Relaxed surfaces of HgAs2O6 (P-31m)

Miller indices refer to the conventional cell with roughly a = 4.9 Å, c = 5.0 Å. A slab's termination, or an adsorbate's site, needn't be the most stable one. Unless it was free, the lattice is the bulk crystal's, which may come from another functional.

A (11-20) slab (10 As, 5 Hg and 30 O atoms), relaxed in r2SCAN:
45
Lattice="5.0396 0 0 0 8.4342 0 0 0 25.7242" pbc="T T F"
O 2.225 1.985 6.645
O 2.225 6.449 6.645
Hg 2.363 0 6.854
O 1.381 4.217 7.504
As 2.402 2.869 8.1
As 2.402 5.566 8.1
O 3.589 4.217 8.359
O 3.489 1.66 8.906
O 3.489 6.774 8.906
O 1.403 2.609 9.537
O 1.403 5.825 9.537
O 1.532 0 9.807
As 2.529 1.374 10.426
As 2.529 7.06 10.426
Hg 4.987 4.217 10.468
O 3.577 0 11.029
O 3.528 2.632 11.336
O 3.528 5.802 11.336
O 1.506 1.592 11.944
O 1.506 6.842 11.944
O 1.491 4.217 12.284
Hg 0 0 12.862
As 2.52 2.81 12.862
As 2.52 5.624 12.862
O 3.549 4.217 13.441
O 3.533 1.592 13.78
O 3.533 6.842 13.78
O 1.511 2.632 14.389
O 1.511 5.802 14.389
O 1.463 0 14.696
As 2.511 1.374 15.298
Hg 0.052 4.217 15.256
As 2.511 7.06 15.298
O 3.507 0 15.917
O 3.637 2.609 16.187
O 3.637 5.825 16.187
O 1.551 1.66 16.818
O 1.551 6.774 16.818
O 1.451 4.217 17.365
As 2.638 2.869 17.624
As 2.638 5.566 17.624
O 3.658 4.217 18.22
Hg 2.676 0 18.87
O 2.814 1.985 19.079
O 2.814 6.449 19.079

A (10-12) slab (10 As, 5 Hg and 30 O atoms), relaxed in r2SCAN:
45
Lattice="4.8695 0 0 0 9.8251 0 0 0 24.55" pbc="T T F"
O 2.923 3.684 6.825
O 1.763 0.982 7.048
As 2.001 2.559 7.709
O 3.829 9.251 7.8
Hg 3.497 5.29 7.972
O 0.628 3.322 8.249
O 1.384 8.345 8.24
As 2.335 0.001 8.586
O 2.895 1.815 9.013
O 4.228 6.838 9.115
As 4.782 8.695 9.226
O 0.833 0.397 9.588
O 1.517 5.567 10.037
O 3.251 9.265 10.103
Hg 4.857 2.456 10.257
O 3.94 4.697 10.552
As 0.015 6.271 10.779
O 0.525 7.988 10.823
O 1.839 3.341 11.427
As 2.425 5.082 11.529
O 3.364 6.649 11.763
O 3.941 1.928 12.239
O 0.928 5.827 12.311
Hg 2.435 8.79 12.275
O 1.506 1.106 12.787
As 2.445 2.673 13.021
O 3.031 4.414 13.123
O 4.345 9.592 13.727
As 4.855 1.483 13.771
O 0.929 3.058 13.998
Hg 0.013 5.299 14.293
O 1.618 8.315 14.447
O 3.352 2.187 14.513
O 4.037 7.358 14.962
As 0.088 8.885 15.324
O 0.641 0.917 15.435
O 1.974 5.939 15.537
As 2.534 7.754 15.964
O 4.241 4.433 16.301
O 3.486 9.235 16.31
Hg 1.372 2.465 16.578
O 1.041 8.329 16.75
As 2.868 5.196 16.841
O 3.107 6.773 17.502
O 1.947 4.071 17.725

A (10-10) slab (12 As, 6 Hg and 36 O atoms), relaxed in r2SCAN:
54
Lattice="7.0078 0 0 0.2405 7.0036 0 0 0 26.7913" pbc="T T F"
Hg 1.928 5.247 6.879
O 3.141 6.865 6.947
O 0.717 3.631 6.956
As 0.206 3.517 8.611
As 3.651 6.983 8.601
O 0.43 1.739 8.718
O 3.182 1.757 8.709
O 4.045 5.211 8.676
O 6.822 5.288 8.679
O 4.912 0.082 9.584
O 5.711 3.419 9.596
O 1.578 3.591 9.733
O 2.28 6.905 9.723
As 5.431 5.253 9.82
As 1.811 1.746 9.883
Hg 5.324 1.739 11.248
O 0.671 1.486 11.307
O 2.969 1.992 11.306
O 4.285 4.983 11.259
O 6.563 5.542 11.255
Hg 1.92 5.263 11.391
As 1.825 1.747 12.708
As 5.422 5.256 12.66
O 4.876 0.052 12.885
O 1.51 3.544 12.893
O 5.752 3.457 12.853
O 2.358 6.954 12.929
O 0.423 1.709 13.898
O 3.188 1.796 13.938
O 4.064 5.201 13.906
O 6.823 5.302 13.862
As 7.116 3.505 14.083
As 3.758 7 14.132
Hg 0.253 6.994 15.4
O 4.655 0.27 15.533
O 5.971 3.261 15.485
Hg 3.616 3.513 15.543
O 1.261 3.767 15.484
O 2.618 6.715 15.536
As 0.122 3.506 16.908
As 3.509 0 16.971
O 0.355 1.661 17.058
O 6.9 5.352 17.068
O 3.229 1.834 17.195
O 4.028 5.17 17.208
O 4.896 0.041 18.115
O 1.503 3.514 18.073
O 5.758 3.495 18.082
O 2.359 6.968 18.112
As 1.727 1.736 18.18
As 5.53 5.273 18.19
O 1.216 1.622 19.836
O 6.04 5.392 19.845
Hg 0.004 0.005 19.912

A (10-11) slab (8 As, 4 Hg and 24 O atoms), relaxed in r2SCAN:
36
Lattice="4.8695 0 0 2.4347 6.5712 0 0 0 25.9395" pbc="T T F"
O 3.924 0.239 7.12
O 2.866 2.683 7.097
O 3.981 6.151 7.742
As 2.525 1.18 7.808
Hg 4.629 3.799 8.03
O 0.9 1.733 8.454
As 4.884 0.11 8.615
O 6.712 4.975 9.004
O 3.388 1.035 9.335
O 3.939 3.931 10.28
O 3.075 6.505 10.331
As 2.427 4.85 10.749
O 1.508 3.295 11.067
Hg 2.388 1.109 11.462
O 5.795 5.525 11.568
As 4.872 3.963 11.867
O 4.286 2.288 12.329
O 3.358 4.885 12.353
O 1.511 1.297 13.586
O 5.453 3.894 13.61
As 4.867 2.219 14.073
O 3.944 0.657 14.372
Hg 2.481 5.073 14.478
O 3.361 2.887 14.872
As 2.443 1.332 15.19
O 4.229 6.248 15.608
O 0.93 2.252 15.659
O 6.351 5.147 16.604
O 3.027 1.207 16.936
As 4.855 6.072 17.325
O 3.97 4.449 17.485
Hg 5.11 2.383 17.909
As 2.344 5.002 18.132
O 0.888 0.031 18.198
O 2.004 3.499 18.842
O 5.815 5.943 18.82
